Relaxed point defects in AgLaO2 (R-3m)

Each is one defect in a periodic cell, named by the atoms that it adds and removes. Nearby atoms may have rearranged, and its site needn't be the most stable one. Unless it was free, the lattice is the bulk crystal's, which may come from another functional.

One O vacancy (Ag12La12O23, charge +2), loosely relaxed in r2SCAN:
47
Lattice="-7.6404 2.2056 -6.1524 -1.9101 -7.7196 -6.1524 -9.5505 1.1028 6.1524" pbc="T T T"
La -9.564 -3.148 -9.09
O -7.719 -4.451 -8.3
O -11.401 -4.45 -8.269
O -9.577 -1.101 -8.103
Ag -7.625 -4.393 -6.251
Ag -15.389 -4.405 -6.187
Ag -11.455 -4.39 -6.221
Ag -3.831 -4.412 -6.153
Ag -5.707 -1.153 -6.137
Ag -9.649 -1.111 -6.061
O -11.517 -4.397 -4.187
O -7.578 -4.382 -4.214
O -15.327 -4.491 -4.15
O -3.791 -4.43 -4.107
O -13.39 -1.12 -4.118
O -5.72 -1.079 -4.091
O -9.618 -1.083 -4.028
O -11.468 2.127 -4.037
La -9.535 -5.514 -3.363
La -15.305 -2.224 -3.159
La -13.332 -5.535 -3.058
La -5.743 -5.53 -3.099
La -11.52 -2.263 -3.056
La -7.653 -2.218 -3.097
La -3.847 -2.231 -3.089
La -13.444 1.075 -3.06
La -5.605 1.009 -2.919
La -9.737 0.992 -2.846
O -7.716 -6.579 -2.079
O -9.55 -3.382 -2.052
O -5.755 -3.33 -2.055
O -7.651 0.058 -2.103
O -13.443 -3.339 -2.044
O -15.318 -0.062 -2.028
O -3.813 -0.021 -1.966
O -11.549 -0.054 -1.947
Ag -10.448 -5.849 -0.288
Ag -7.648 -0.038 -0.055
Ag -9.558 -3.296 -0.012
Ag -5.734 -3.313 -0.01
Ag -11.532 -0.074 0.089
Ag -3.847 -0.086 0.079
O -9.619 -3.271 2.02
O -7.67 -0.074 1.98
O -11.466 -0.025 2.115
La -9.547 -1.058 3.164
O -9.485 1.155 4.103

One O vacancy (Ag12La12O23, charge +1, atomic moments summing to 0.5 μB), loosely relaxed in r2SCAN:
47
Lattice="-7.6404 2.2056 -6.1524 -1.9101 -7.7196 -6.1524 -9.5505 1.1028 6.1524" pbc="T T T"
La -9.538 -3.198 -9.192
O -11.389 -4.452 -8.274
O -7.711 -4.449 -8.262
O -9.554 -1.124 -8.16
Ag -15.47 -4.382 -6.17
Ag -11.403 -4.406 -6.219
Ag -7.672 -4.423 -6.21
Ag -18.497 -4.012 -6.092
Ag -13.376 -1.108 -6.15
Ag -9.602 -1.134 -6.116
O -11.488 -4.394 -4.178
O -7.595 -4.386 -4.168
O -15.273 -4.443 -4.121
O -3.81 -4.405 -4.099
O -13.389 -1.118 -4.11
O -9.587 -1.094 -4.077
O -5.718 -1.101 -4.097
O -11.47 2.162 -4.082
La -9.549 -5.513 -3.191
La -13.325 -5.525 -3.06
La -5.738 -5.523 -3.087
La -15.297 -2.218 -3.107
La -11.496 -2.245 -3.074
La -7.649 -2.211 -3.082
La -3.84 -2.218 -3.065
La -13.422 1.088 -3.075
La -9.683 1.026 -2.961
La -5.634 1.062 -3.043
O -7.678 -6.601 -2.071
O -9.556 -3.344 -2.063
O -7.642 0.084 -2.118
O -13.395 -3.324 -2.035
O -5.753 -3.324 -2.038
O -15.301 -0.018 -2.031
O -11.486 -0.013 -1.991
O -3.844 0.016 -2.015
Ag -7.615 0.045 -0.063
Ag -9.618 -3.476 -0.009
Ag -13.345 -3.317 0.007
Ag -15.265 0.008 0.01
Ag -3.866 -0.027 0.031
Ag -11.517 -0.038 0.051
O -9.567 -3.278 2.041
O -7.642 -0.039 1.979
O -11.481 -0.018 2.084
La -9.537 -1.056 3.109
O -9.495 1.141 4.102

One Ag vacancy (Ag11La12O24, charge -1), loosely relaxed in r2SCAN:
47
Lattice="-7.6404 2.2056 -6.1524 -1.9101 -7.7196 -6.1524 -9.5505 1.1028 6.1524" pbc="T T T"
O -9.552 -5.514 -10.126
La -9.541 -3.344 -9.281
O -15.282 -4.404 -8.194
O -11.497 -4.374 -8.193
O -7.594 -4.387 -8.203
O -9.56 -1.116 -8.177
Ag -15.211 -4.401 -6.159
Ag -7.591 -4.387 -6.17
Ag -11.506 -4.333 -6.159
Ag -3.877 -4.317 -6.156
Ag -9.593 -1.157 -6.147
O -15.261 -4.415 -4.126
O -11.474 -4.359 -4.126
O -7.65 -4.418 -4.137
O -3.836 -4.4 -4.123
O -13.343 -1.092 -4.117
O -9.554 -1.105 -4.112
O -5.719 -1.128 -4.122
La -9.607 -5.536 -3.063
La -5.744 -5.511 -3.103
La -15.274 -2.198 -3.116
La -11.452 -2.194 -3.052
La -7.642 -2.215 -3.104
La -13.346 1.098 -3.052
La -9.497 1.129 -3.095
La -5.766 1.122 -3.131
La -13.331 -5.537 -3.026
La -3.828 -2.215 -3.04
O -13.38 -3.282 -2.037
O -9.54 -3.304 -2.043
O -5.757 -3.322 -2.036
O -15.262 -0.01 -2.036
O -11.445 0.005 -2.016
O -7.628 -0.05 -2.029
O -3.837 0.003 -2.031
Ag -9.503 -3.255 -0.009
Ag -5.732 -3.309 0
Ag -15.222 -0.094 -0.003
Ag -7.595 -0.079 0.005
Ag -11.507 -0.025 0.016
Ag -3.888 -0.009 0.001
O -9.54 -3.296 2.022
O -11.508 -0.027 2.049
O -7.6 -0.039 2.039
O -3.818 -0.005 2.036
La -9.562 -1.069 3.123
O -9.546 1.099 3.97

One La vacancy (Ag12La11O24, charge -3), relaxed in r2SCAN:
47
Lattice="-7.6404 2.2056 -6.1524 -1.9101 -7.7196 -6.1524 -9.5505 1.1028 6.1524" pbc="T T T"
O -9.55 -5.521 -10.225
La -9.55 -3.313 -9.231
O -11.432 -4.43 -8.256
O -7.637 -4.414 -8.236
O -14.897 -4.625 -8.048
Ag -11.692 -4.316 -6.247
Ag -7.405 -4.283 -6.236
Ag -9.55 -1.056 -6.193
Ag -15.046 -4.517 -6.062
Ag -3.864 -4.389 -6.123
Ag -5.729 -1.161 -6.121
Ag -13.346 -1.093 -6.115
Ag -7.872 2.067 -6.073
O -11.841 -4.208 -4.261
O -7.253 -4.196 -4.258
O -9.543 -1.088 -4.172
O -15.304 -4.401 -4.053
O -3.791 -4.404 -4.097
O -17.191 -1.142 -4.057
O -13.366 -1.107 -4.083
O -5.703 -1.091 -4.094
La -13.308 -5.521 -3.081
La -5.788 -5.521 -3.075
La -11.426 -2.262 -3.081
La -7.672 -2.262 -3.075
La -15.251 -2.19 -3.092
La -3.817 -2.209 -3.081
La -9.579 1.08 -3.066
La -5.727 1.097 -3.08
La -13.399 1.151 -3.078
O -1.936 -3.33 -2.066
O -11.462 -0.005 -2.077
O -7.638 0.031 -2.101
O -3.849 -0.017 -2.063
O -13.391 -3.304 -1.991
O -5.699 -3.294 -1.993
O -15.285 -0.022 -1.988
O -9.542 -2.882 -1.899
Ag -7.665 -0.252 -0.093
Ag -11.483 -0.014 -0.046
Ag -3.777 -0.032 -0.038
Ag -9.522 -3.066 0.086
O -7.646 -0.436 1.893
O -11.488 -0.022 1.984
O -3.797 -0.014 1.983
La -9.519 -1.053 3.069
O -9.933 0.878 4.254

One La vacancy (Ag12La11O24, charge -2, atomic moments summing to 0.9 μB), relaxed in r2SCAN:
47
Lattice="-7.6404 2.2056 -6.1524 -1.9101 -7.7196 -6.1524 -9.5505 1.1028 6.1524" pbc="T T T"
O -9.557 -5.524 -10.208
La -9.552 -3.309 -9.231
O -7.63 -4.41 -8.257
O -11.455 -4.415 -8.241
O -9.576 -1.129 -8.21
O -14.907 -4.613 -8.042
Ag -7.407 -4.285 -6.258
Ag -11.737 -4.286 -6.247
Ag -9.55 -1.062 -6.182
Ag -15 -4.547 -6.063
Ag -3.861 -4.393 -6.13
Ag -5.729 -1.155 -6.129
Ag -13.343 -1.092 -6.128
Ag -7.87 2.067 -6.054
O -11.829 -4.218 -4.268
O -7.254 -4.197 -4.283
O -9.552 -1.084 -4.159
O -15.282 -4.417 -4.069
O -3.786 -4.407 -4.103
O -17.192 -1.116 -4.072
O -13.359 -1.102 -4.096
O -5.703 -1.085 -4.102
La -5.781 -5.508 -3.114
La -7.656 -2.262 -3.115
La -15.252 -2.194 -3.095
La -11.439 -2.249 -3.081
La -3.819 -2.211 -3.081
La -13.39 1.137 -3.078
La -9.575 1.083 -3.064
La -5.726 1.095 -3.081
La -13.315 -5.527 -3.043
O -11.469 -0.009 -2.063
O -7.637 0.003 -2.086
O -3.851 -0.014 -2.057
O -13.392 -3.295 -2
O -5.71 -3.3 -2.003
O -15.277 -0.028 -2
O -9.539 -2.896 -1.894
Ag -7.663 -0.305 -0.091
Ag -11.484 -0.016 -0.031
Ag -3.781 -0.031 -0.029
Ag -9.526 -3.012 0.085
O -7.65 -0.421 1.888
O -11.477 -0.016 1.997
O -3.797 -0.022 1.994
La -9.531 -1.057 3.109
O -9.932 0.879 4.276

One interstitial O atom (Ag12La12O25, charge -2), loosely relaxed in r2SCAN:
49
Lattice="-7.6404 2.2056 -6.1524 -1.9101 -7.7196 -6.1524 -9.5505 1.1028 6.1524" pbc="T T T"
O -9.516 -5.508 -10.131
La -9.529 -3.328 -8.984
O -15.209 -4.45 -8.152
O -11.536 -4.43 -8.137
O -7.5 -4.339 -8.108
Ag -13.302 -1.083 -6.152
Ag -9.632 -0.99 -6.187
Ag -15.214 -4.466 -6.113
Ag -11.529 -4.483 -6.097
Ag -7.615 -4.4 -6.066
Ag -7.721 2.159 -6.021
O -5.751 -3.331 -4.707
O -9.541 -1.091 -4.159
O -3.513 -4.648 -4.134
O -15.288 -4.425 -4.07
O -17.199 -1.118 -4.065
O -13.323 -1.088 -4.115
O -5.774 -0.742 -4.125
O -7.959 -4.6 -4.032
O -11.455 -4.486 -4.048
La -3.955 -2.294 -3.438
La -5.729 -5.387 -3.349
La -7.521 -2.282 -3.339
La -13.41 -5.556 -3.059
La -15.241 -2.194 -3.097
La -11.416 -2.234 -3.1
La -13.366 1.139 -3.097
La -9.533 1.106 -3.036
La -9.586 -5.544 -2.801
La -5.722 1.115 -2.831
O -13.343 -3.314 -2.07
O -2.002 -3.234 -2.063
O -3.786 -0.129 -2.067
O -15.264 0.008 -2.067
O -11.466 -0.012 -2.077
O -5.693 -3.304 -2.017
O -9.547 -3.242 -1.994
O -7.688 -0.057 -1.981
Ag -11.405 0.014 -0.052
Ag -13.247 -3.415 -0.024
Ag -9.57 -3.237 0.045
Ag -3.749 -0.147 -0.038
Ag -15.307 0.116 -0.017
Ag -7.73 -0.029 0.059
O -11.432 -0.001 1.968
O -3.797 -0.021 1.99
O -7.695 0.022 2.109
La -9.597 -1.131 3.107
O -9.677 1.028 4.238

One interstitial O atom (Ag12La12O25, charge -1, atomic moments summing to 0.9 μB), loosely relaxed in r2SCAN:
49
Lattice="-7.6404 2.2056 -6.1524 -1.9101 -7.7196 -6.1524 -9.5505 1.1028 6.1524" pbc="T T T"
O -9.545 -5.525 -10.161
La -9.535 -3.321 -9.103
O -15.199 -4.432 -8.163
O -11.515 -4.387 -8.157
O -7.573 -4.38 -8.131
Ag -9.59 -1.01 -6.153
Ag -15.196 -4.444 -6.123
Ag -11.499 -4.429 -6.111
Ag -7.66 -4.439 -6.087
Ag -7.727 2.144 -6.045
O -6.026 -3.455 -4.99
O -7.951 -4.612 -4.069
O -11.445 -4.464 -4.06
O -3.623 -4.473 -4.089
O -15.274 -4.419 -4.08
O -17.185 -1.113 -4.083
O -13.342 -1.098 -4.139
O -9.545 -1.07 -4.125
O -5.666 -0.913 -4.082
O -11.419 2.177 -4.121
La -5.734 -5.444 -3.297
La -7.573 -2.258 -3.297
La -3.847 -2.232 -3.19
La -13.378 -5.524 -3.056
La -15.246 -2.195 -3.079
La -11.428 -2.222 -3.091
La -13.362 1.123 -3.087
La -9.534 1.102 -2.977
La -5.721 1.107 -2.944
La -9.594 -5.552 -2.815
O -13.345 -3.297 -2.053
O -5.746 -3.326 -2.074
O -1.936 -3.259 -2.028
O -9.521 -3.245 -2.015
O -7.64 -0.069 -2.004
O -3.778 -0.061 -2.023
O -15.252 0.002 -2.049
O -11.476 -0.018 -2.038
Ag -13.307 -3.265 0.004
Ag -5.72 -3.311 -0.032
Ag -9.529 -3.237 0.025
Ag -3.75 -0.095 0.004
Ag -15.197 0.007 0.01
Ag -11.467 -0.015 -0.005
Ag -7.667 -0.039 0.043
O -11.446 -0.005 2.026
O -7.668 0.018 2.094
La -9.553 -1.121 3.098
O -9.652 1.036 4.221

One interstitial Ag atom (Ag13La12O24, charge +1), relaxed in r2SCAN:
49
Lattice="-7.6404 2.2056 -6.1524 -1.9101 -7.7196 -6.1524 -9.5505 1.1028 6.1524" pbc="T T T"
O -9.547 -5.531 -10.274
La -9.548 -3.326 -9.236
O -7.716 -4.466 -8.156
O -11.425 -4.433 -8.165
O -9.51 -1.128 -8.158
O -15.293 -4.452 -8.136
Ag -7.637 2.172 -6.158
Ag -7.92 -4.6 -6.133
Ag -11.355 -4.456 -6.129
Ag -15.343 -4.45 -6.1
Ag -13.403 -1.135 -6.095
Ag -9.483 -1.147 -6.113
Ag -5.757 -3.289 -5.259
O -15.297 -4.384 -4.065
O -11.418 -4.438 -4.098
O -7.622 -4.415 -4.095
O -3.856 -4.405 -4.116
O -17.157 -1.157 -4.065
O -5.723 -1.158 -4.125
O -13.417 -1.148 -4.063
O -9.505 -1.138 -4.071
La -13.363 -5.527 -3.126
La -11.459 -2.218 -3.094
La -13.363 1.092 -3.103
La -9.552 1.09 -3.085
La -5.732 1.095 -3.078
La -9.56 -5.533 -3.004
La -15.279 -2.223 -2.962
La -5.732 -5.567 -2.903
La -7.683 -2.198 -2.9
La -3.771 -2.198 -2.89
O -13.309 -3.365 -2.02
O -9.576 -3.315 -1.98
O -5.732 -3.312 -1.98
O -11.463 -0.011 -2.044
O -7.634 0.019 -2.016
O -3.811 0.021 -2.007
O -15.287 0.071 -2.035
Ag -13.135 -3.474 -0.001
Ag -11.503 -0.026 0.001
Ag -7.614 0.095 0.019
Ag -3.809 0.061 0.036
Ag -15.276 0.332 -0.016
Ag -9.576 -3.366 0.055
O -11.514 -0.041 2.049
O -7.629 0.029 2.048
O -3.809 0.041 2.076
La -9.55 -1.109 3.019
O -9.571 1.075 4.107

One interstitial La atom (Ag12La13O24, charge +3), loosely relaxed in r2SCAN:
49
Lattice="-7.6404 2.2056 -6.1524 -1.9101 -7.7196 -6.1524 -9.5505 1.1028 6.1524" pbc="T T T"
O -9.475 -5.474 -10.199
La -9.474 -3.322 -9.084
O -11.424 -4.36 -8.147
O -7.498 -4.328 -8.05
O -9.581 -1.137 -8.144
Ag -15.367 -4.477 -6.172
Ag -8.573 -4.945 -6.149
Ag -18.992 -4.351 -6.076
Ag -11.407 -4.409 -6.098
Ag -9.614 -1.126 -6.09
La -5.697 -3.289 -6.041
O -7.288 -4.209 -4.487
O -4.132 -4.224 -4.466
O -5.719 -1.466 -4.464
O -15.303 -4.495 -4.144
O -11.502 -4.414 -4.056
O -13.292 -1.062 -4.119
O -9.565 -1.109 -4.044
O -11.471 2.194 -4.043
La -15.251 -2.189 -3.425
La -9.616 -5.553 -3.033
La -13.398 -5.511 -3.007
La -5.723 -5.52 -3.016
La -11.473 -2.183 -2.998
La -7.641 -2.196 -3.017
La -3.806 -2.198 -3.003
La -13.358 1.079 -3
La -9.553 1.101 -3.038
La -5.702 1.174 -2.931
O -7.671 -6.574 -2.046
O -9.53 -3.353 -2.047
O -5.722 -3.303 -2.028
O -11.444 0.011 -1.958
O -7.58 0.006 -1.996
O -3.865 -0.008 -1.992
O -13.602 -3.199 -1.865
O -15.304 -0.256 -1.867
Ag -12.463 -3.864 -0.043
Ag -9.654 -3.35 -0.021
Ag -5.618 -3.247 -0.002
Ag -15.299 1.06 -0.044
Ag -11.419 0.022 0.086
Ag -7.613 0.047 0.053
Ag -3.869 -0.045 0.063
O -9.633 -3.29 2.008
O -11.426 0.014 2.137
O -7.662 -0.04 2.095
La -9.559 -1.134 3.148
O -9.524 1.116 4.197

One interstitial La atom (Ag12La13O24, charge +2, atomic moments summing to 0.6 μB), loosely relaxed in r2SCAN:
49
Lattice="-7.6404 2.2056 -6.1524 -1.9101 -7.7196 -6.1524 -9.5505 1.1028 6.1524" pbc="T T T"
O -9.489 -5.482 -10.198
La -9.479 -3.306 -9.177
O -11.417 -4.345 -8.159
O -7.517 -4.338 -8.131
O -9.593 -1.156 -8.136
Ag -8.572 -4.946 -6.215
Ag -15.389 -4.494 -6.184
Ag -11.411 -4.38 -6.102
Ag -18.942 -4.32 -6.092
La -5.684 -3.279 -6.082
Ag -9.627 -1.138 -6.078
Ag -13.229 -1.024 -6.134
O -7.311 -4.222 -4.507
O -4.173 -4.19 -4.466
O -5.711 -1.515 -4.463
O -15.246 -4.493 -4.139
O -11.529 -4.385 -4.052
O -13.25 -1.038 -4.095
O -9.583 -1.107 -4.025
O -11.478 2.176 -4.025
La -15.238 -2.184 -3.448
La -9.607 -5.548 -3.095
La -5.723 -5.512 -3.029
La -7.634 -2.201 -3.028
La -3.806 -2.199 -3.01
La -9.551 1.102 -3.031
La -5.692 1.163 -3.022
La -13.395 -5.497 -2.932
La -11.474 -2.189 -2.934
La -13.36 1.08 -2.936
O -7.671 -6.541 -2.075
O -9.501 -3.372 -2.074
O -5.724 -3.304 -2.007
O -7.563 0.004 -2.007
O -3.89 -0.01 -1.984
O -11.426 0.02 -1.914
O -13.642 -3.161 -1.844
O -15.29 -0.308 -1.845
Ag -12.5 -3.989 -0.023
Ag -9.677 -3.361 -0.03
Ag -7.586 0.026 0.05
Ag -15.432 1.095 -0.024
Ag -3.888 -0.054 0.075
Ag -11.392 0.037 0.132
O -9.601 -3.241 2.015
O -7.648 -0.077 2.099
O -11.412 0.023 2.18
La -9.545 -1.134 3.22
O -9.494 1.135 4.166

O in place of one Ag atom (Ag11La12O25, charge +1, atomic moments summing to 1.7 μB), loosely relaxed in r2SCAN:
48
Lattice="-7.6404 2.2056 -6.1524 -1.9101 -7.7196 -6.1524 -9.5505 1.1028 6.1524" pbc="T T T"
O -9.571 -5.535 -10.133
La -9.572 -3.379 -9.291
O -11.486 -4.391 -8.159
O -7.593 -4.375 -8.25
O -9.551 -1.15 -8.18
Ag -15.211 -4.382 -6.195
Ag -7.558 -4.362 -6.22
Ag -3.922 -4.314 -6.165
Ag -9.582 -1.177 -6.153
Ag -5.691 -1.235 -6.16
Ag -11.511 -4.424 -6.118
Ag -13.312 -1.066 -6.144
O -15.258 -4.422 -4.156
O -7.6 -4.392 -4.18
O -11.478 -4.465 -4.062
O -3.83 -4.377 -4.131
O -13.31 -1.067 -4.104
O -9.551 -1.128 -4.122
O -5.701 -1.127 -4.126
La -9.428 -5.446 -3.247
La -5.69 -5.497 -3.068
La -13.478 -5.447 -3.109
La -15.255 -2.189 -3.138
La -7.604 -2.179 -3.068
La -3.805 -2.196 -3.074
La -9.521 1.118 -3.094
La -5.8 1.119 -3.123
La -11.445 -2.195 -3.028
La -13.354 1.114 -3.027
O -7.651 -6.556 -2.075
O -13.402 -3.29 -2.051
O -9.505 -3.346 -2.077
O -5.699 -3.288 -2.031
O -15.279 -0.032 -2.045
O -11.458 0.002 -1.979
O -7.641 -0.032 -2.002
O -3.856 0.026 -2.024
O -0.891 -0.502 -1.036
Ag -9.485 -3.252 -0.043
Ag -7.689 -0.04 0.039
Ag -3.88 0.009 0.001
Ag -11.356 0.057 0.062
O -9.545 -3.274 1.997
O -3.837 0.008 2.032
O -7.699 0.009 2.095
O -11.358 0.056 2.123
La -9.546 -1.222 3.059
O -9.449 1.191 4.532

O in place of one Ag atom (Ag11La12O25, charge +3), loosely relaxed in r2SCAN:
48
Lattice="-7.6404 2.2056 -6.1524 -1.9101 -7.7196 -6.1524 -9.5505 1.1028 6.1524" pbc="T T T"
O -9.454 -5.624 -11.275
La -9.567 -3.245 -9.223
O -7.719 -4.473 -8.3
O -11.385 -4.464 -8.228
O -15.254 -4.416 -8.203
O -9.559 -1.183 -8.154
Ag -15.146 -4.456 -6.167
Ag -7.7 -4.457 -6.225
Ag -13.368 -1.109 -6.151
Ag -11.411 -4.508 -6.144
Ag -3.845 -4.368 -6.146
Ag -9.586 -1.212 -6.116
O -7.661 -4.427 -4.159
O -15.213 -4.459 -4.122
O -11.462 -4.506 -4.064
O -3.807 -4.396 -4.125
O -5.696 -1.16 -4.127
O -13.375 -1.123 -4.12
O -9.573 -1.129 -4.089
O -11.476 2.176 -4.118
La -5.686 1.049 -3.164
La -9.465 -5.473 -3.066
La -5.722 -5.523 -3.083
La -15.285 -2.219 -3.112
La -11.478 -2.235 -3.08
La -7.636 -2.205 -3.062
La -13.4 1.091 -3.091
La -13.415 -5.487 -3.031
La -3.826 -2.218 -3.029
La -9.673 1.027 -3.025
O -7.631 0.098 -2.09
O -13.411 -3.302 -2.014
O -9.548 -3.295 -2.005
O -5.737 -3.318 -2.03
O -15.281 -0.053 -2.018
O -11.473 -0.006 -1.976
O -3.909 0.038 -2.044
O -11.368 -5.899 -0.074
Ag -9.561 -3.199 0.017
Ag -15.207 -0.11 0.004
Ag -3.937 0.02 0.002
Ag -7.695 0.087 -0.001
Ag -11.415 0.018 0.091
O -9.562 -3.224 2.052
O -7.737 0.033 2.085
O -11.381 0.021 2.162
La -9.539 -1.155 3.18
O -9.554 1.127 4.837

O in place of one Ag atom (Ag11La12O25, charge -1), loosely relaxed in r2SCAN:
48
Lattice="-7.6404 2.2056 -6.1524 -1.9101 -7.7196 -6.1524 -9.5505 1.1028 6.1524" pbc="T T T"
O -8.591 -4.959 -10.97
O -9.752 -5.631 -10.34
La -9.538 -3.325 -9.391
O -11.485 -4.389 -8.229
O -7.67 -4.424 -8.24
O -9.572 -1.166 -8.202
Ag -15.189 -4.41 -6.187
Ag -7.642 -4.407 -6.204
Ag -11.499 -4.334 -6.189
Ag -9.625 -1.188 -6.163
O -7.658 -4.42 -4.165
O -15.19 -4.428 -4.149
O -11.485 -4.373 -4.149
O -3.854 -4.381 -4.145
O -13.377 -1.103 -4.146
O -9.597 -1.095 -4.122
O -5.721 -1.148 -4.141
O -11.477 2.161 -4.125
La -15.314 -2.219 -3.159
La -5.742 1.125 -3.238
La -9.612 -5.549 -3.066
La -5.752 -5.529 -3.135
La -11.49 -2.22 -3.087
La -7.665 -2.217 -3.13
La -13.4 1.092 -3.087
La -13.346 -5.546 -3.018
La -3.837 -2.214 -3.028
La -9.593 1.082 -3.004
O -7.642 -6.621 -2.072
O -13.408 -3.274 -2.055
O -9.562 -3.303 -2.074
O -5.783 -3.336 -2.064
O -15.271 -0.04 -2.051
O -7.636 -0.026 -2.075
O -3.891 0.021 -2.052
O -11.482 -0.007 -2.02
Ag -5.762 -3.322 -0.029
Ag -13.453 -3.183 -0.025
Ag -9.506 -3.228 -0.036
Ag -15.213 -0.134 -0.022
Ag -11.55 -0.05 0.019
Ag -7.595 -0.064 -0.035
Ag -3.937 -0.016 -0.013
O -9.521 -3.22 2.001
O -7.62 -0.04 2.004
O -11.527 -0.039 2.052
La -9.567 -1.064 3.135
O -9.551 1.106 3.952

O in place of one Ag atom (Ag11La12O25, charge -3), loosely relaxed in r2SCAN:
48
Lattice="-7.6404 2.2056 -6.1524 -1.9101 -7.7196 -6.1524 -9.5505 1.1028 6.1524" pbc="T T T"
O -9.506 -5.754 -10.014
La -9.556 -3.392 -9.715
O -7.543 -4.413 -8.281
O -9.512 -1.16 -8.255
O -11.458 -4.391 -8.182
O -15.299 -4.411 -8.127
Ag -7.503 -4.436 -6.251
Ag -4.017 -4.139 -6.155
Ag -9.583 -1.172 -6.226
Ag -15.173 -4.514 -6.095
Ag -11.487 -4.365 -6.148
O -7.579 -4.499 -4.212
O -9.561 -1.068 -4.188
O -15.163 -4.539 -4.068
O -11.493 -4.411 -4.106
O -5.629 -1.123 -4.128
O -13.27 -1.04 -4.122
O -4.066 -4.246 -4.047
O -11.432 2.161 -3.979
La -7.616 -2.238 -3.263
La -15.289 -2.214 -3.211
La -9.554 -5.576 -3.139
La -11.418 -2.214 -3.09
La -5.714 -5.51 -3.006
La -3.799 -2.218 -2.956
La -13.326 1.071 -2.952
La -9.447 1.08 -2.972
La -5.701 1.076 -3.042
La -13.257 -5.537 -2.734
O -9.392 -3.286 -2.205
O -13.384 -3.186 -2.093
O -5.826 -3.28 -1.999
O -7.578 -0.198 -2.005
O -15.254 -0.05 -2.048
O -11.432 -0.068 -1.94
O -3.801 -0.016 -1.874
Ag -10.417 -3.892 -0.5
Ag -5.693 -3.216 0.012
Ag -15.095 -0.188 -0.013
Ag -7.452 -0.156 0.006
Ag -3.886 -0.056 0.147
Ag -11.578 -0.022 0.09
O -11.991 -4.734 0.445
O -9.444 -3.288 1.944
O -7.487 -0.084 2.022
O -11.521 0.027 2.117
La -9.533 -1.168 3.003
O -9.435 0.999 3.887

O in place of one Ag atom (Ag11La12O25, charge +2, atomic moments summing to 0.9 μB), loosely relaxed in r2SCAN:
48
Lattice="-7.6404 2.2056 -6.1524 -1.9101 -7.7196 -6.1524 -9.5505 1.1028 6.1524" pbc="T T T"
La -9.567 -3.234 -9.214
O -7.719 -4.473 -8.318
O -11.385 -4.457 -8.24
O -9.557 -1.175 -8.155
Ag -11.412 -4.506 -6.152
Ag -7.69 -4.459 -6.238
Ag -15.17 -4.43 -6.181
Ag -3.878 -4.33 -6.146
Ag -9.597 -1.202 -6.108
Ag -5.662 -1.221 -6.141
Ag -13.363 -1.123 -6.147
O -7.61 2.051 -5.126
O -7.636 -4.409 -4.168
O -15.224 -4.453 -4.133
O -11.467 -4.505 -4.066
O -3.803 -4.389 -4.109
O -5.697 -1.152 -4.102
O -13.358 -1.118 -4.104
O -9.577 -1.123 -4.069
O -11.472 2.169 -4.108
La -13.42 -5.474 -3.057
La -9.451 -5.458 -3.135
La -5.707 -5.518 -3.098
La -15.278 -2.213 -3.113
La -11.478 -2.242 -3.051
La -7.632 -2.195 -3.057
La -5.674 1.043 -3.136
La -13.411 1.092 -3.08
La -3.819 -2.212 -3.027
La -9.666 1.031 -3.013
O -7.627 -6.603 -2.069
O -7.629 0.107 -2.095
O -13.412 -3.307 -2.03
O -9.535 -3.321 -2.028
O -5.732 -3.323 -2.039
O -15.27 -0.048 -2.025
O -11.47 0.004 -1.979
O -3.891 0.048 -2.044
O -11.412 -5.974 -0.058
Ag -9.522 -3.203 0.014
Ag -3.928 0.018 0.006
Ag -7.707 0.102 -0.001
Ag -11.398 0.016 0.095
O -9.563 -3.235 2.067
O -7.74 0.031 2.089
O -11.368 0.025 2.175
La -9.528 -1.17 3.166
O -9.578 1.078 4.874

O in place of one Ag atom (Ag11La12O25, charge -2, atomic moments summing to 0.9 μB), loosely relaxed in r2SCAN:
48
Lattice="-7.6404 2.2056 -6.1524 -1.9101 -7.7196 -6.1524 -9.5505 1.1028 6.1524" pbc="T T T"
O -9.491 -5.681 -10.106
La -9.536 -3.368 -9.574
O -7.58 -4.39 -8.296
O -11.421 -4.373 -8.2
O -9.506 -1.184 -8.238
O -15.29 -4.395 -8.146
Ag -7.531 -4.412 -6.26
Ag -11.477 -4.352 -6.154
Ag -9.553 -1.212 -6.203
Ag -15.152 -4.483 -6.112
Ag -3.968 -4.205 -6.118
Ag -13.307 -1.05 -6.127
O -2.632 -5.939 -5.755
O -7.562 -4.474 -4.216
O -9.546 -1.106 -4.16
O -15.133 -4.513 -4.081
O -11.499 -4.396 -4.104
O -3.99 -4.246 -4.071
O -5.639 -1.159 -4.128
O -13.269 -1.058 -4.103
O -11.445 2.171 -3.999
La -15.296 -2.211 -3.253
La -9.547 -5.585 -3.184
La -7.618 -2.253 -3.171
La -11.417 -2.21 -3.065
La -5.693 1.087 -3.118
La -5.715 -5.518 -3.025
La -9.45 1.097 -3.05
La -3.79 -2.196 -2.934
La -13.319 1.072 -2.94
La -13.25 -5.535 -2.731
O -9.429 -3.33 -2.125
O -5.781 -3.308 -1.993
O -13.396 -3.176 -2.015
O -15.262 -0.074 -2.044
O -7.575 -0.123 -2.043
O -11.402 -0.045 -1.943
O -3.822 0.009 -1.902
Ag -10.477 -3.976 -0.435
Ag -15.158 -0.168 -0.011
Ag -7.465 -0.122 -0.021
Ag -11.516 0.016 0.095
Ag -3.902 -0.029 0.124
O -9.494 -3.32 1.915
O -7.488 -0.109 2.006
O -11.509 0.033 2.132
La -9.523 -1.16 3.001
O -9.416 1.009 3.904
